Relaxed crystal structures

MnB (Pnma), relaxed in r2SCAN:
{"group": "Pnma", "cell": {"a": 5.482, "b": 2.957, "c": 4.107}, "sites": [["Mn", "4c", 0.1748, 0.25, 0.1225], ["B", "4c", 0.0339, 0.25, 0.6161]]}

MnIr (P4/mmm), relaxed in r2SCAN:
{"group": "P4/mmm", "cell": {"a": 2.739, "c": 3.613}, "sites": [["Mn", "1a", 0, 0, 0], ["Ir", "1d", 0.5, 0.5, 0.5]]}

ReMn2B (Cmcm), relaxed in r2SCAN:
{"group": "Cmcm", "cell": {"a": 3.025, "b": 8.312, "c": 6.972}, "sites": [["Mn", "8f", 0, 0.1414, 0.0523], ["Re", "4c", 0, 0.4335, 0.25], ["B", "4c", 0, 0.7285, 0.25]]}

MnB (I41/amd), relaxed in r2SCAN:
{"group": "I4_1/amd", "origin": 2, "cell": {"a": 2.962, "c": 15.304}, "sites": [["Mn", "8e", 0, 0.25, 0.1777], ["B", "8e", 0, 0.25, 0.0341]]}

MnB (Cmcm), relaxed in r2SCAN:
{"group": "Cmcm", "cell": {"a": 2.972, "b": 7.625, "c": 2.945}, "sites": [["Mn", "4c", 0, 0.1441, 0.25], ["B", "4c", 0, 0.4316, 0.25]]}

MnB (Cmcm), relaxed in revTPSS:
{"group": "Cmcm", "cell": {"a": 2.939, "b": 7.545, "c": 2.939}, "sites": [["Mn", "4c", 0, 0.1432, 0.25], ["B", "4c", 0, 0.431, 0.25]]}

Mn2BeB (Amm2), relaxed in r2SCAN:
{"group": "Amm2", "cell": {"a": 3.085, "b": 2.989, "c": 7.979}, "sites": [["Mn", "2a", 0, 0, 0.15], ["Mn", "2b", 0.5, 0, 0.8636], ["B", "2a", 0, 0, 0.4303], ["Be", "2b", 0.5, 0, 0.5765]]}

Mn4BeB3 (Imm2), relaxed in r2SCAN:
{"group": "Imm2", "cell": {"a": 2.963, "b": 3.027, "c": 15.655}, "sites": [["Mn", "2a", 0, 0, 0.18], ["Mn", "2a", 0, 0, 0.572], ["Mn", "2b", 0, 0.5, 0.423], ["Mn", "2b", 0, 0.5, 0.8194], ["Be", "2a", 0, 0, 0.0331], ["B", "2a", 0, 0, 0.715], ["B", "2b", 0, 0.5, 0.2827], ["B", "2b", 0, 0.5, 0.959]]}

MnSi (P213), relaxed in r2SCAN:
{"group": "P2_13", "cell": {"a": 4.557}, "sites": [["Mn", "4a", 0.1391, 0.1391, 0.1391], ["Si", "4a", 0.8453, 0.8453, 0.8453]]}

Mn2GeSi (P21), relaxed in r2SCAN:
{"group": "P2_1", "cell": {"a": 4.656, "b": 4.655, "c": 4.661, "beta": 90.83}, "sites": [["Mn", "2a", 0.133, 0.138, 0.8829], ["Mn", "2a", 0.3579, 0.8628, 0.3918], ["Si", "2a", 0.8462, 0.8412, 0.5907], ["Ge", "2a", 0.6577, 0.1533, 0.0961]]}

Mn4GeSi3 (R3), relaxed in r2SCAN:
{"group": "R3", "cell": {"a": 6.488, "c": 8.035}, "sites": [["Mn", "3a", 0, 0, 0.142], ["Mn", "9b", 0.0762, 0.6518, 0.2857], ["Ge", "3a", 0, 0, 0.8464], ["Si", "9b", 0.6006, 0.7075, 0.0529]]}

Mn4GeSi3 (P21), relaxed in r2SCAN:
{"group": "P2_1", "cell": {"a": 4.605, "b": 4.604, "c": 9.219, "beta": 90.36}, "sites": [["Mn", "2a", 0.1334, 0.1471, 0.9408], ["Mn", "2a", 0.3569, 0.8654, 0.2002], ["Mn", "2a", 0.1391, 0.138, 0.4453], ["Mn", "2a", 0.3625, 0.8663, 0.6904], ["Ge", "2a", 0.656, 0.1616, 0.05], ["Si", "2a", 0.8428, 0.8453, 0.3016], ["Si", "2a", 0.6563, 0.1549, 0.5459], ["Si", "2a", 0.8487, 0.8503, 0.791]]}

Mn4GeSi3 (Pm), relaxed in r2SCAN:
{"group": "Pm", "cell": {"a": 5.653, "b": 3.047, "c": 6.377, "beta": 90.07}, "sites": [["Mn", "1a", 0.005, 0, 0.195], ["Mn", "1a", 0.5115, 0, 0.3115], ["Mn", "1b", 0.9867, 0.5, 0.8206], ["Mn", "1b", 0.5026, 0.5, 0.7003], ["Ge", "1a", 0.1818, 0, 0.5618], ["Si", "1a", 0.6742, 0, 0.9546], ["Si", "1b", 0.8184, 0.5, 0.4471], ["Si", "1b", 0.3238, 0.5, 0.0612]]}
